Relaxed structures from a DFT study of B on Al's site in AlN (P63mc)

They can include metastable forms, forms that only their symmetry keeps from distorting, and reference structures, such as a clean host or a free molecule. Many lattices were held, and may come from another functional. Learned potentials proposed many of the starting structures, and made any amorphous part.

A supercell with the defect (35 Al, 1 B and 36 N atoms), relaxed in HSE06:
72
Lattice="-7.7678 -2.6908 -4.9789 7.7678 2.6908 -4.9789 4.6607 -8.0725 4.9789" pbc="T T T"
N -1.554 -0.892 -8.059
N 1.553 -0.874 -8.047
Al 0 -1.782 -7.467
N -1.54 -4.51 -5.56
N 1.536 -4.525 -5.563
N 4.664 -4.485 -5.559
N -3.11 -1.79 -5.612
N 0.02 -1.767 -5.561
N 3.099 -1.808 -5.57
N 4.477 0.998 -5.495
Al 1.543 -6.338 -4.972
Al 4.678 -6.284 -4.981
Al -3.106 -3.586 -4.983
Al 0.007 -3.584 -4.976
Al 3.097 -3.604 -4.977
Al -1.556 -0.898 -4.979
Al 1.591 -0.859 -4.972
Al 4.614 -0.863 -4.972
Al 6.156 1.81 -4.974
N -4.666 -6.283 -3.071
N -1.557 -6.275 -3.076
N 1.566 -6.285 -3.077
N 4.687 -6.287 -3.065
N 7.77 -6.279 -3.118
N -3.113 -3.568 -3.068
N 0 -3.586 -3.075
N 3.106 -3.594 -3.075
N 6.236 -3.597 -3.068
N -1.575 -0.905 -3.066
N 1.551 -0.901 -3.077
N 4.655 -0.906 -3.076
N 7.767 -0.89 -3.071
Al 0.003 -7.196 -2.55
Al 4.644 0.905 -2.55
Al -3.108 -7.175 -2.481
Al 3.123 -7.175 -2.483
Al 6.259 -7.152 -2.45
Al -4.666 -4.484 -2.491
Al -1.56 -4.478 -2.489
Al 1.55 -4.492 -2.487
Al 4.667 -4.486 -2.491
Al 7.77 -4.533 -2.452
Al -3.148 -1.772 -2.451
Al -0.01 -1.791 -2.488
Al 3.102 -1.8 -2.482
Al 6.216 -1.798 -2.487
Al 9.313 -1.806 -2.487
N -1.538 -9.858 -0.636
N 0.007 -7.185 -0.634
N 3.15 -7.17 -0.579
N -1.58 -4.456 -0.583
N 1.544 -4.487 -0.582
N 4.659 -4.479 -0.592
N 10.885 -4.482 -0.591
N -0.039 -1.783 -0.583
N 3.096 -1.794 -0.579
N 6.397 -7.072 -0.517
N 7.769 -4.695 -0.516
Al 0.005 -8.969 -0.017
Al -1.544 -6.273 -0.005
Al 1.56 -6.289 -0.004
Al 4.721 -6.261 0.005
B 7.768 -6.28 0.034
Al -0.011 -3.579 0.006
Al 3.104 -3.591 0.005
Al 6.231 -3.638 0.007
Al 1.538 -0.88 -0.004
N 7.768 -6.279 1.69
N 1.54 -6.295 1.91
N 4.661 -6.274 1.898
Al 6.233 -7.165 2.429
Al 3.111 -7.176 2.488

A supercell with the defect (35 Al, 1 B and 36 N atoms), relaxed in PBEsol:
72
Lattice="-7.7678 -2.6908 -4.9789 7.7678 2.6908 -4.9789 4.6607 -8.0725 4.9789" pbc="T T T"
N -1.555 -0.892 -8.059
N 1.552 -0.873 -8.047
Al 0 -1.782 -7.467
N -1.54 -4.511 -5.56
N 1.536 -4.527 -5.563
N 4.665 -4.485 -5.558
N -3.11 -1.791 -5.613
N 0.021 -1.766 -5.56
N 3.099 -1.809 -5.571
N 4.471 1.001 -5.493
Al 1.541 -6.339 -4.973
Al 4.678 -6.284 -4.981
Al -3.106 -3.586 -4.983
Al 0.007 -3.582 -4.977
Al 3.097 -3.605 -4.978
Al -1.557 -0.898 -4.979
Al 1.591 -0.856 -4.974
Al 4.614 -0.862 -4.973
Al 6.153 1.808 -4.975
N -4.666 -6.283 -3.071
N -1.557 -6.275 -3.076
N 1.566 -6.285 -3.076
N 4.687 -6.287 -3.065
N 7.77 -6.279 -3.118
N -3.112 -3.567 -3.067
N 0 -3.586 -3.075
N 3.106 -3.594 -3.075
N 6.237 -3.597 -3.067
N -1.576 -0.906 -3.065
N 1.551 -0.901 -3.077
N 4.655 -0.906 -3.076
N 7.767 -0.889 -3.07
Al 0.003 -7.198 -2.551
Al 4.642 0.906 -2.551
Al -3.108 -7.175 -2.481
Al 3.123 -7.175 -2.483
Al -4.666 -4.484 -2.492
Al -1.56 -4.478 -2.489
Al 1.55 -4.492 -2.487
Al 4.667 -4.485 -2.492
Al -0.01 -1.791 -2.488
Al 3.101 -1.8 -2.482
Al 6.215 -1.798 -2.487
Al 9.313 -1.806 -2.488
Al 6.259 -7.152 -2.448
Al 7.77 -4.533 -2.449
Al -3.148 -1.772 -2.448
N -1.537 -9.857 -0.637
N 0.007 -7.185 -0.635
N 3.151 -7.17 -0.578
N -1.581 -4.455 -0.582
N 1.544 -4.488 -0.581
N 4.66 -4.479 -0.593
N 10.885 -4.481 -0.591
N -0.04 -1.782 -0.582
N 3.095 -1.794 -0.578
N 6.404 -7.069 -0.514
N 7.769 -4.703 -0.514
Al 0.005 -8.969 -0.017
Al -1.543 -6.272 -0.005
Al 1.561 -6.29 -0.004
Al 4.723 -6.262 0.004
B 7.768 -6.28 0.034
Al -0.011 -3.579 0.006
Al 3.104 -3.592 0.004
Al 6.233 -3.638 0.005
Al 1.537 -0.88 -0.004
N 7.768 -6.279 1.685
N 1.539 -6.296 1.911
N 4.661 -6.273 1.898
Al 6.234 -7.164 2.428
Al 3.111 -7.176 2.487

A supercell with the defect (35 Al, 1 B and 36 N atoms), relaxed in RPBE:
72
Lattice="-7.7678 -2.6908 -4.9789 7.7678 2.6908 -4.9789 4.6607 -8.0725 4.9789" pbc="T T T"
N -1.555 -0.892 -8.059
N 1.552 -0.873 -8.047
Al 0 -1.782 -7.467
N -1.54 -4.51 -5.56
N 1.536 -4.526 -5.563
N 4.665 -4.485 -5.558
N -3.11 -1.791 -5.613
N 0.021 -1.767 -5.56
N 3.099 -1.809 -5.571
N 4.474 0.999 -5.494
Al 1.541 -6.338 -4.973
Al 4.678 -6.284 -4.981
Al -3.106 -3.586 -4.984
Al 0.007 -3.582 -4.977
Al 3.096 -3.605 -4.978
Al -1.557 -0.898 -4.979
Al 1.59 -0.857 -4.974
Al 4.614 -0.862 -4.974
Al 6.154 1.808 -4.975
N -4.666 -6.283 -3.071
N -1.557 -6.275 -3.076
N 1.566 -6.285 -3.076
N 4.687 -6.288 -3.065
N 7.77 -6.279 -3.118
N -3.112 -3.568 -3.068
N 0 -3.586 -3.075
N 3.106 -3.594 -3.075
N 6.237 -3.597 -3.068
N -1.576 -0.906 -3.065
N 1.55 -0.901 -3.077
N 4.655 -0.906 -3.076
N 7.767 -0.889 -3.07
Al 4.642 0.905 -2.55
Al -3.108 -7.175 -2.482
Al 0.003 -7.197 -2.55
Al 3.123 -7.175 -2.484
Al -4.666 -4.484 -2.492
Al -1.56 -4.477 -2.489
Al 1.55 -4.492 -2.487
Al 4.667 -4.485 -2.492
Al 7.77 -4.532 -2.45
Al -0.01 -1.791 -2.488
Al 3.101 -1.8 -2.483
Al 6.216 -1.798 -2.487
Al 9.313 -1.806 -2.488
Al 6.258 -7.152 -2.449
Al -3.148 -1.772 -2.449
N -1.537 -9.857 -0.637
N 0.007 -7.184 -0.634
N 3.151 -7.17 -0.578
N -1.58 -4.455 -0.582
N 1.544 -4.488 -0.581
N 4.66 -4.479 -0.593
N 10.885 -4.481 -0.591
N -0.04 -1.783 -0.582
N 3.095 -1.794 -0.578
N 6.401 -7.071 -0.516
N 7.769 -4.699 -0.515
Al 0.005 -8.969 -0.018
Al -1.543 -6.272 -0.005
Al 1.561 -6.29 -0.004
Al 4.722 -6.262 0.003
B 7.768 -6.28 0.034
Al -0.011 -3.579 0.006
Al 3.104 -3.592 0.004
Al 6.233 -3.637 0.005
Al 1.537 -0.88 -0.005
N 7.768 -6.279 1.689
N 1.539 -6.296 1.911
N 4.661 -6.274 1.898
Al 6.234 -7.165 2.429
Al 3.111 -7.176 2.487

A supercell with the defect (35 Al, 1 B and 36 N atoms), relaxed in r2SCAN:
72
Lattice="-7.7678 -2.6908 -4.9789 7.7678 2.6908 -4.9789 4.6607 -8.0725 4.9789" pbc="T T T"
N -1.554 -0.892 -8.059
N 1.553 -0.874 -8.048
Al 0 -1.783 -7.466
N -1.541 -4.51 -5.561
N 1.537 -4.524 -5.563
N 4.664 -4.485 -5.56
N -3.11 -1.791 -5.611
N 0.019 -1.769 -5.561
N 3.099 -1.807 -5.57
N 4.484 0.995 -5.498
Al 1.543 -6.336 -4.972
Al 4.677 -6.283 -4.981
Al -3.106 -3.586 -4.983
Al 0.006 -3.584 -4.976
Al 3.098 -3.604 -4.977
Al -1.556 -0.898 -4.979
Al 1.59 -0.86 -4.972
Al 4.615 -0.865 -4.972
Al 6.158 1.81 -4.973
N -4.666 -6.282 -3.072
N -1.557 -6.276 -3.077
N 1.566 -6.285 -3.077
N 4.686 -6.286 -3.066
N 7.77 -6.279 -3.117
N -3.113 -3.569 -3.068
N 0 -3.586 -3.076
N 3.106 -3.594 -3.076
N 6.235 -3.597 -3.068
N -1.574 -0.905 -3.067
N 1.551 -0.901 -3.077
N 4.655 -0.906 -3.076
N 7.767 -0.89 -3.072
Al -3.108 -7.175 -2.482
Al 0.003 -7.195 -2.548
Al 3.123 -7.175 -2.483
Al 6.257 -7.152 -2.452
Al -4.666 -4.484 -2.49
Al -1.56 -4.478 -2.489
Al 1.55 -4.491 -2.487
Al 4.666 -4.485 -2.491
Al 7.77 -4.532 -2.453
Al -3.148 -1.773 -2.452
Al -0.01 -1.791 -2.487
Al 3.102 -1.8 -2.482
Al 6.216 -1.798 -2.487
Al 9.313 -1.806 -2.487
Al 4.646 0.904 -2.548
N -1.538 -9.858 -0.635
N 0.007 -7.184 -0.632
N 3.148 -7.171 -0.58
N -1.579 -4.457 -0.583
N 1.545 -4.487 -0.583
N 4.659 -4.48 -0.592
N 10.885 -4.482 -0.591
N -0.038 -1.783 -0.583
N 3.096 -1.794 -0.58
N 6.391 -7.076 -0.519
N 7.769 -4.688 -0.519
Al 0.005 -8.97 -0.017
Al -1.545 -6.273 -0.004
Al 1.56 -6.289 -0.004
Al 4.718 -6.261 0.006
B 7.768 -6.28 0.035
Al -0.011 -3.579 0.006
Al 3.104 -3.591 0.005
Al 6.23 -3.637 0.007
Al 1.539 -0.881 -0.004
N 7.769 -6.279 1.697
N 1.541 -6.295 1.91
N 4.661 -6.273 1.898
Al 6.231 -7.166 2.431
Al 3.11 -7.176 2.488
